Relaxed structures: Pnna SnWO4(010) on Fd-3m C(110)

2 cells of SnWO4(010) on 6 of C(110), with [001] along [1-10]; the film is strained by +1.1% and −4.1% in the plane and +0.7% along its normal. The learned potential PET-MAD placed the film on the substrate, for up to three pairs of terminations. DFT then relaxed up to 6 Å on each side of the interface, with the rest of the substrate held and the rest of the film rigid, and the same atoms of each slab alone.

The interface (132 C, 12 H, 64 O, 16 Sn and 16 W atoms), relaxed in r2SCAN+rVV10:
240
Lattice="5.0329 0 0 0 10.6764 0 0 0 51.2" pbc="T T F"
H 2.515 1.197 6.555
H 5.032 1.197 6.555
H 1.258 3.25 6.556
H 3.774 3.25 6.556
H 2.515 4.755 6.555
H 5.032 4.755 6.555
H 1.258 6.809 6.556
H 3.774 6.809 6.556
H 2.515 8.314 6.555
H 5.032 8.314 6.555
H 1.258 10.368 6.556
H 3.774 10.368 6.556
C 0 1.797 7.466
C 2.516 1.797 7.466
C 1.258 2.65 7.467
C 3.775 2.65 7.467
C 0 5.356 7.466
C 2.516 5.356 7.466
C 1.258 6.209 7.467
C 3.775 6.209 7.467
C 0 8.915 7.466
C 2.516 8.915 7.466
C 1.258 9.768 7.467
C 3.775 9.768 7.467
C 1.258 0.003 8.695
C 3.774 0.003 8.695
C 0 0.886 8.695
C 2.516 0.886 8.695
C 1.258 3.561 8.695
C 3.774 3.561 8.695
C 0 4.444 8.695
C 2.516 4.444 8.695
C 1.258 7.12 8.695
C 3.774 7.12 8.695
C 0 8.003 8.695
C 2.516 8.003 8.695
C 0 1.778 9.951
C 2.517 1.778 9.951
C 1.258 2.669 9.951
C 3.774 2.669 9.951
C 0 5.337 9.951
C 2.517 5.337 9.951
C 1.258 6.227 9.951
C 3.774 6.227 9.951
C 0 8.896 9.951
C 2.517 8.896 9.951
C 1.258 9.786 9.951
C 3.774 9.786 9.951
C 1.258 0 11.205
C 3.775 0 11.205
C 0 0.89 11.205
C 2.517 0.89 11.205
C 1.258 3.559 11.205
C 3.775 3.559 11.205
C 0 4.449 11.205
C 2.517 4.449 11.205
C 1.258 7.118 11.205
C 3.775 7.118 11.205
C 0 8.007 11.205
C 2.517 8.007 11.205
C 0 1.779 12.464
C 2.517 1.779 12.464
C 1.258 2.669 12.464
C 3.775 2.669 12.464
C 0 5.338 12.464
C 2.517 5.338 12.464
C 1.258 6.228 12.464
C 3.775 6.228 12.464
C 0 8.897 12.464
C 2.517 8.897 12.464
C 1.258 9.787 12.464
C 3.775 9.787 12.464
C 1.258 0 13.722
C 3.775 0 13.722
C 0 0.89 13.722
C 2.517 0.89 13.722
C 1.258 3.559 13.722
C 3.775 3.559 13.722
C 0 4.449 13.722
C 2.517 4.449 13.722
C 1.258 7.118 13.722
C 3.775 7.118 13.722
C 0 8.007 13.722
C 2.517 8.007 13.722
C 0 1.779 14.98
C 2.517 1.779 14.98
C 1.258 2.669 14.98
C 3.775 2.669 14.98
C 0 5.338 14.98
C 2.517 5.338 14.98
C 1.258 6.228 14.98
C 3.775 6.228 14.98
C 0 8.897 14.98
C 2.517 8.897 14.98
C 1.258 9.787 14.98
C 3.775 9.787 14.98
C 1.258 0 16.238
C 3.775 0 16.238
C 0 0.89 16.238
C 2.517 0.89 16.238
C 1.258 3.559 16.238
C 3.775 3.559 16.238
C 0 4.449 16.238
C 2.517 4.449 16.238
C 1.258 7.118 16.238
C 3.775 7.118 16.238
C 0 8.007 16.238
C 2.517 8.007 16.238
C 2.516 1.778 17.503
C 5.032 1.778 17.509
C 1.258 2.664 17.498
C 3.774 2.664 17.506
C 0 5.335 17.499
C 2.518 5.341 17.498
C 1.255 6.226 17.478
C 3.778 6.223 17.489
C 2.517 8.898 17.481
C 5.027 8.899 17.492
C 1.254 9.784 17.5
C 3.771 9.787 17.502
C 1.252 7.15 18.749
C 1.255 0.002 18.764
C 3.769 0.011 18.777
C 5.03 0.85 18.816
C 2.502 0.874 18.78
C 1.27 3.565 18.767
C 3.775 3.59 18.813
C 0.002 4.43 18.767
C 2.518 4.44 18.753
C 3.776 7.116 18.78
C 2.52 7.975 18.753
C 5.025 8.006 18.783
C 1.252 6.149 19.796
C 2.515 8.974 19.807
C 5.013 1.895 19.908
C 3.783 2.551 19.92
C 3.77 6.106 19.884
C 0.001 9.015 19.889
C 2.51 1.796 19.994
C 1.252 2.65 19.99
C 0.014 5.421 20.006
C 2.49 5.423 20.02
C 1.278 9.7 20.028
C 3.755 9.699 20.023
Sn 1.329 4.287 21.588
Sn 2.451 0.135 21.671
O 2.438 9.082 22.73
O 1.115 1 22.834
O 1.059 5.883 22.768
O 2.493 3.389 22.87
O 4.529 7.777 23.929
O 3.971 10.596 23.95
O 4.608 2.56 24.152
O 3.944 5.162 24.157
W 3.094 8.723 24.435
W 0.438 6.041 24.532
W 0.451 0.74 24.57
W 3.082 3.38 24.641
O 1.978 7.371 24.884
O 1.472 10.024 25.011
O 2.041 1.985 25.145
O 1.48 4.659 25.097
O 3.761 9.158 26.15
O 4.808 1.124 26.296
O 4.832 6.495 26.281
O 3.719 3.81 26.37
Sn 3.151 0.373 27.453
Sn 0.374 3.04 27.452
Sn 3.151 5.711 27.453
Sn 0.374 8.378 27.452
O 3.783 2.282 28.689
O 4.772 4.945 28.689
O 3.783 7.62 28.689
O 4.772 10.283 28.689
O 1.789 1.035 29.815
O 1.735 3.707 29.817
O 1.789 6.374 29.815
O 1.735 9.045 29.817
W 3.022 2.598 30.392
W 0.499 5.266 30.393
W 3.022 7.936 30.392
W 0.499 10.605 30.393
O 4.22 1.01 30.974
O 4.333 3.679 30.977
O 4.22 6.348 30.974
O 4.333 9.017 30.977
O 2.254 2.284 32.1
O 1.267 4.961 32.1
O 2.254 7.622 32.1
O 1.267 10.299 32.1
Sn 2.889 0.4 33.325
Sn 0.636 3.066 33.329
Sn 2.889 5.738 33.325
Sn 0.636 8.404 33.329
O 1.272 1.157 34.567
O 2.252 3.833 34.566
O 1.272 6.495 34.567
O 2.252 9.171 34.566
O 4.304 2.402 35.681
O 4.248 5.073 35.686
O 4.304 7.74 35.681
O 4.248 10.412 35.686
W 0.506 0.839 36.268
W 3.019 3.509 36.266
W 0.506 6.177 36.268
W 3.019 8.847 36.266
O 1.713 2.422 36.852
O 1.809 5.091 36.856
O 1.713 7.761 36.852
O 1.809 10.429 36.856
O 4.766 1.157 37.973
O 3.79 3.819 37.972
O 4.766 6.496 37.973
O 3.79 9.157 37.972
Sn 3.151 0.373 39.203
Sn 0.374 3.04 39.202
Sn 3.151 5.711 39.203
Sn 0.374 8.378 39.202
O 3.74 2.29 40.37
O 4.803 4.927 40.414
O 3.74 7.628 40.37
O 4.803 10.265 40.414
O 2.074 4.149 41.53
O 2.074 9.487 41.53
O 1.507 1.463 41.555
O 1.507 6.801 41.555
W 0.447 0.109 42.108
W 3.023 2.741 42.079
W 0.447 5.447 42.108
W 3.023 8.079 42.079
O 4.007 0.975 42.61
O 4.007 6.313 42.61
O 4.607 3.545 42.68
O 4.607 8.883 42.68
O 2.297 2.633 43.764
O 1.107 5.182 43.804
O 2.297 7.971 43.764
O 1.107 10.52 43.804
Sn 0.564 3.342 44.65
Sn 0.564 8.68 44.65

The strained slab of Pnna SnWO4(010) alone (64 O, 16 Sn and 16 W atoms), relaxed in r2SCAN+rVV10:
96
Lattice="5.0329 0 0 0 10.6764 0 0 0 35.84" pbc="T T F"
Sn 2.94 0.1 6.618
Sn 2.94 5.438 6.618
O 2.383 3.601 7.434
O 2.383 8.94 7.434
O 1.189 0.798 7.465
O 1.189 6.137 7.466
O 4.497 2.429 8.598
O 3.932 5.203 8.567
O 4.497 7.767 8.598
O 3.932 10.541 8.567
W 3.052 3.329 9.127
W 3.052 8.667 9.127
W 0.486 0.697 9.165
W 0.486 6.035 9.165
O 1.979 1.971 9.684
O 1.428 4.621 9.708
O 1.979 7.309 9.684
O 1.428 9.959 9.708
O 3.745 3.84 10.811
O 3.745 9.178 10.811
O 4.78 1.148 10.862
O 4.78 6.486 10.862
Sn 3.126 0.376 12.044
Sn 0.35 3.043 12.044
Sn 3.126 5.714 12.044
Sn 0.35 8.381 12.044
O 3.759 2.285 13.281
O 4.747 4.948 13.28
O 3.759 7.623 13.281
O 4.747 10.286 13.28
O 1.765 1.038 14.406
O 1.71 3.71 14.409
O 1.765 6.377 14.406
O 1.71 9.048 14.409
W 2.998 2.601 14.983
W 0.475 5.269 14.984
W 2.998 7.939 14.983
W 0.475 10.608 14.984
O 4.196 1.013 15.565
O 4.309 3.682 15.568
O 4.196 6.351 15.565
O 4.309 9.02 15.568
O 2.229 2.287 16.691
O 1.243 4.964 16.692
O 2.229 7.625 16.691
O 1.243 10.302 16.692
Sn 2.865 0.403 17.916
Sn 0.612 3.069 17.92
Sn 2.865 5.741 17.916
Sn 0.612 8.407 17.92
O 1.247 1.16 19.158
O 2.228 3.836 19.157
O 1.247 6.498 19.158
O 2.228 9.174 19.157
O 4.279 2.405 20.272
O 4.224 5.076 20.278
O 4.279 7.743 20.272
O 4.224 10.415 20.278
W 0.482 0.842 20.859
W 2.995 3.512 20.857
W 0.482 6.18 20.859
W 2.995 8.85 20.857
O 1.688 2.425 21.444
O 1.785 5.094 21.447
O 1.688 7.763 21.444
O 1.785 10.432 21.447
O 4.742 1.16 22.564
O 3.766 3.822 22.563
O 4.742 6.499 22.564
O 3.766 9.16 22.563
Sn 3.126 0.376 23.794
Sn 0.35 3.043 23.794
Sn 3.126 5.714 23.794
Sn 0.35 8.381 23.794
O 3.716 2.293 24.962
O 4.778 4.93 25.005
O 3.716 7.631 24.962
O 4.778 10.268 25.005
O 1.483 1.466 26.146
O 2.05 4.152 26.121
O 1.483 6.804 26.146
O 2.05 9.49 26.121
W 0.423 0.112 26.699
W 2.999 2.744 26.67
W 0.423 5.45 26.699
W 2.999 8.082 26.67
O 3.983 0.977 27.201
O 3.983 6.316 27.201
O 4.583 3.548 27.271
O 4.583 8.886 27.271
O 2.273 2.636 28.356
O 1.083 5.185 28.396
O 2.273 7.974 28.356
O 1.083 10.523 28.396
Sn 0.539 3.345 29.242
Sn 0.539 8.683 29.242
